Relaxed surfaces of RaNbO3 (Pm-3m)

Miller indices refer to the conventional cell with roughly a = 4.1 Å. A slab's termination, or an adsorbate's site, needn't be the most stable one. Unless it was free, the lattice is the bulk crystal's, which may come from another functional.

A (100) slab (3 Nb, 9 O and 3 Ra atoms, net moment 0.2 μB), relaxed in r2SCAN with the first 5 atoms held:
15
Lattice="4.1444 0 0 0 4.1444 0 0 0 26.281" pbc="T T F"
Ra 0 0 12.104
O 2.072 2.072 12.104
O 2.072 0 14.177
O 0 2.072 14.177
Nb 2.072 2.072 14.177
Ra 0 0 7.967
O 2.072 2.072 8.071
O 2.072 0 10.015
O 0 2.072 10.015
Nb 2.072 2.072 10.023
Ra 0 0 16.31
O 2.072 2.072 16.262
Nb 2.072 2.072 18.21
O 2.072 0 18.297
O 0 2.072 18.297

A (211) slab (7 Nb, 21 O and 7 Ra atoms, net moment 0.8 μB), relaxed in r2SCAN:
35
Lattice="5.8611 0 0 0 7.1783 0 0 0 27.7636" pbc="T T F"
O 5.775 7.002 7.554
Ra 5.774 2.299 8.659
O 2.845 2.315 8.96
Nb 5.775 5.907 8.982
O 1.378 4.746 9.582
O 4.311 4.746 9.58
Nb 2.846 3.521 10.41
O 5.776 0.034 10.459
Ra 2.845 7.17 10.528
O 1.372 2.406 11.326
O 4.318 2.407 11.327
Nb 5.776 1.234 12.202
O 2.846 4.789 12.167
Ra 5.776 4.755 12.249
O 1.389 7.173 13.023
O 4.301 7.172 13.023
Ra 2.846 2.393 13.882
O 5.776 2.393 13.882
Nb 2.846 5.982 13.882
O 1.389 4.791 14.74
O 4.301 4.792 14.741
Ra 5.776 0.031 15.515
Nb 5.776 3.551 15.562
O 2.846 7.175 15.596
O 1.372 2.38 16.438
O 4.318 2.379 16.437
Ra 2.845 4.794 17.236
O 5.776 4.751 17.305
Nb 2.846 1.264 17.353
O 1.378 0.04 18.181
O 4.311 0.04 18.183
O 2.845 2.47 18.804
Nb 5.775 6.057 18.781
Ra 5.774 2.486 19.104
O 5.775 4.962 20.209

A (110) slab (8 Nb, 24 O and 8 Ra atoms, net moment 4.8 μB), relaxed in r2SCAN:
40
Lattice="5.8611 0 0 0 8.2888 0 0 0 27.6421" pbc="T T F"
O 4.361 2.072 8.119
O 1.5 6.217 8.119
Ra 0 0 9.145
Ra 0 4.144 9.145
Nb 3.087 2.072 9.415
Nb 2.774 6.217 9.415
O 2.931 0 9.452
O 2.931 4.144 9.452
O 1.366 2.072 10.883
O 4.495 6.217 10.883
O 4.315 2.072 10.997
O 1.546 6.217 10.997
O 0 0 12.326
Nb 0.031 2.072 12.324
O 0 4.144 12.326
Nb 5.83 6.217 12.324
Ra 2.931 0 12.362
Ra 2.931 4.144 12.362
O 1.467 2.072 13.783
O 4.394 6.217 13.783
O 4.398 2.072 13.859
O 1.463 6.217 13.859
Ra 0 0 15.28
O 2.931 0 15.316
Nb 2.961 2.072 15.319
Ra 0 4.144 15.28
O 2.931 4.144 15.316
Nb 2.9 6.217 15.319
O 1.384 2.072 16.645
O 4.477 6.217 16.645
O 4.297 2.072 16.759
O 1.564 6.217 16.759
O 0 0 18.19
Nb 0.156 2.072 18.227
O 0 4.144 18.19
Nb 5.705 6.217 18.227
Ra 2.931 0 18.498
Ra 2.931 4.144 18.498
O 1.43 2.072 19.523
O 4.431 6.217 19.523

A (111) slab (10 Nb, 30 O and 10 Ra atoms, net moment 0.5 μB), relaxed in r2SCAN:
50
Lattice="5.8611 0 0 0 10.1516 0 0 0 27.8838" pbc="T T F"
Nb 0 0.002 8.418
Ra 0 3.636 8.849
O 1.501 0.884 9.022
O 4.36 0.884 9.022
Ra 2.931 8.12 8.996
O 0 8.396 9.027
O 2.931 3.261 9.26
O 1.381 5.978 9.315
O 4.48 5.978 9.315
Nb 2.931 1.783 10.338
Nb 0 6.673 10.366
O 1.463 2.508 11.526
O 4.398 2.508 11.526
Ra 2.931 5.061 11.466
O 2.931 10.128 11.5
O 0 5.077 11.564
O 1.47 7.658 11.558
O 4.391 7.658 11.558
Ra 0 10.138 11.665
Nb 0 3.354 12.732
Nb 2.931 8.474 12.764
O 0 1.692 13.942
Ra 2.931 1.692 13.942
O 1.478 4.222 13.933
O 4.383 4.222 13.933
Ra 0 6.768 13.942
O 2.931 6.768 13.942
O 1.478 9.314 13.951
O 4.383 9.314 13.951
Nb 2.931 5.061 15.12
Nb 0 0.03 15.152
Ra 0 3.397 16.218
O 1.47 5.878 16.326
O 4.391 5.878 16.326
O 0 8.458 16.32
O 1.463 0.876 16.358
O 4.398 0.876 16.358
O 2.931 3.407 16.384
Ra 2.931 8.475 16.418
Nb 2.931 1.6 17.546
Nb 0 6.863 17.518
O 2.931 0.123 18.623
O 1.381 7.557 18.568
O 4.48 7.557 18.568
O 1.501 2.5 18.862
O 4.36 2.5 18.862
O 0 5.139 18.857
Ra 2.931 5.416 18.888
Ra 0 9.9 19.035
Nb 0 3.382 19.466

A (310) slab (16 Nb, 48 O and 16 Ra atoms, net moment 4.8 μB), relaxed in r2SCAN:
80
Lattice="8.2888 0 0 0 13.1057 0 0 0 26.4046" pbc="T T F"
O 2.072 0.324 7.944
O 6.217 6.898 8.175
Ra 4.146 5.283 8.619
Ra 8.287 5.283 8.619
O 4.251 11.739 8.67
O 8.182 11.739 8.67
Nb 2.072 11.777 8.683
Nb 6.217 11.528 8.81
O 2.072 9.737 9.218
O 2.072 3.382 9.345
O 6.217 3.405 9.317
O 6.217 9.691 9.273
Ra 0.074 1.346 9.735
Ra 4.071 1.346 9.735
Nb 6.217 7.76 9.815
Nb 2.072 7.937 9.934
O 4.188 7.783 9.962
O 8.245 7.783 9.962
O 6.217 12.547 10.464
O 2.072 5.882 10.581
O 2.072 12.389 10.572
O 6.217 5.889 10.672
O 0.002 3.944 11.205
O 4.142 3.944 11.205
Nb 6.217 3.9 11.205
Nb 2.072 3.955 11.191
Ra 0.013 10.401 11.264
Ra 4.132 10.401 11.264
O 2.072 1.941 11.804
O 6.217 1.99 11.824
O 2.072 8.476 11.945
O 6.217 8.514 11.969
O 4.148 0.008 12.475
Nb 6.217 0.032 12.497
O 8.285 0.008 12.475
Nb 2.072 13.096 12.529
Ra 4.155 6.559 12.571
Ra 8.279 6.559 12.571
O 2.072 4.593 13.193
O 6.217 4.581 13.211
O 6.217 11.123 13.192
O 2.072 11.156 13.213
Ra 0.01 2.615 13.834
Ra 4.134 2.615 13.834
Nb 2.072 9.142 13.907
O 0.004 9.166 13.93
O 4.141 9.166 13.93
Nb 6.217 9.184 13.876
O 2.072 0.66 14.436
O 6.217 0.698 14.459
O 2.072 7.184 14.581
O 6.217 7.233 14.601
Ra 4.157 11.879 15.14
Ra 8.276 11.879 15.14
O 4.147 5.23 15.199
Nb 6.217 5.219 15.213
O 8.286 5.23 15.199
Nb 2.072 5.274 15.199
O 2.072 3.285 15.732
O 6.217 3.292 15.824
O 6.217 9.891 15.833
O 2.072 9.733 15.941
O 0.044 1.391 16.442
O 4.1 1.391 16.442
Nb 6.217 1.237 16.471
Nb 2.072 1.414 16.59
Ra 4.218 7.828 16.67
Ra 8.215 7.828 16.67
O 2.072 5.769 17.087
O 6.217 5.792 17.06
O 2.072 12.588 17.132
O 6.217 12.543 17.186
Nb 2.072 10.751 17.594
O 0.106 10.541 17.734
O 4.038 10.541 17.734
Nb 6.217 10.502 17.722
Ra 0.002 3.891 17.785
Ra 4.143 3.891 17.785
O 2.072 2.276 18.229
O 6.217 8.85 18.461
